Relaxed structures: Amm2 BaTiO3(010) on F-43m AlAs(110)

1 cell of BaTiO3(010) on 1 of AlAs(110), with [100] along [1-10]; the film is strained by +0.9% and −0.3% in the plane and +0.3% along its normal. The learned potential PET-MAD placed the film on the substrate, for up to three pairs of terminations. DFT then relaxed up to 6 Å on each side of the interface, with the rest of the substrate held and the rest of the film rigid, and the same atoms of each slab alone.

The interface (9 Al, 9 As, 7 Ba, 21 O and 7 Ti atoms), relaxed in r2SCAN+rVV10:
53
Lattice="4.0073 0 0 0 5.6672 0 0 0 50.4" pbc="T T F"
As 2 4.08 6.543
Al 4.004 5.238 7.222
Al 2.004 2.849 8.665
As 4.007 1.425 8.778
As 2.005 4.222 10.742
Al 0.002 5.653 10.781
As 0 1.417 12.764
Al 2.004 2.834 12.764
Al 0 0 14.768
As 2.004 4.25 14.768
As 0 1.417 16.771
Al 2.004 2.834 16.771
Al 0.006 0.005 18.788
As 2.009 4.255 18.761
As 0.014 1.437 20.785
Al 2.018 2.86 20.783
Al 0.012 5.603 22.724
As 2.023 4.188 22.804
O 3.97 0.759 24.345
Ba 1.885 2.333 25.441
Ti 3.811 5.343 25.849
O 1.978 5.182 25.875
O 3.958 3.681 26.964
O 3.939 0.946 27.131
O 1.97 2.405 28.479
Ti 3.823 2.521 28.468
Ba 1.882 5.279 28.555
O 3.923 3.812 29.837
O 3.921 0.985 29.943
Ba 1.907 2.481 31.33
O 1.907 5.237 31.329
Ti 3.911 5.4 31.331
O 3.912 0.942 32.732
O 3.91 3.777 32.768
O 1.907 2.403 34.172
Ti 3.911 2.567 34.173
Ba 1.907 5.314 34.173
O 3.91 0.943 35.611
O 3.912 3.776 35.575
Ba 1.907 2.481 37.016
O 1.907 5.237 37.015
Ti 3.911 5.4 37.016
O 3.912 0.942 38.418
O 3.91 3.777 38.454
Ba 1.91 5.282 39.815
O 1.902 2.402 39.869
Ti 3.921 2.55 39.877
O 3.909 0.945 41.18
O 3.908 3.704 41.328
Ti 3.922 5.5 42.6
O 1.901 5.129 42.678
Ba 1.912 2.445 42.803
O 3.91 1.039 43.846

The strained slab of Amm2 BaTiO3(010) alone (7 Ba, 21 O and 7 Ti atoms), relaxed in r2SCAN+rVV10:
35
Lattice="4.0073 0 0 0 5.6672 0 0 0 33.6" pbc="T T F"
O 3.926 1.072 7.139
Ba 1.913 2.461 8.177
O 1.93 5.16 8.307
Ti 3.917 5.522 8.377
O 3.933 3.724 9.629
O 3.935 0.964 9.803
O 1.96 2.427 11.097
Ti 3.848 2.575 11.095
Ba 1.905 5.306 11.152
O 3.93 3.836 12.48
O 3.927 1 12.587
Ba 1.917 2.499 13.955
O 1.917 5.255 13.954
Ti 3.921 5.418 13.956
O 3.921 0.96 15.358
O 3.92 3.794 15.393
O 1.917 2.421 16.797
Ti 3.921 2.584 16.799
Ba 1.917 5.332 16.798
O 3.92 0.961 18.236
O 3.921 3.793 18.201
Ba 1.917 2.499 19.641
O 1.917 5.255 19.64
Ti 3.921 5.418 19.642
O 3.921 0.96 21.044
O 3.92 3.794 21.079
Ba 1.92 5.3 22.44
O 1.912 2.419 22.495
Ti 3.931 2.568 22.502
O 3.919 0.963 23.806
O 3.917 3.721 23.954
Ti 3.932 5.518 25.226
O 1.911 5.146 25.304
Ba 1.922 2.462 25.428
O 3.92 1.057 26.472
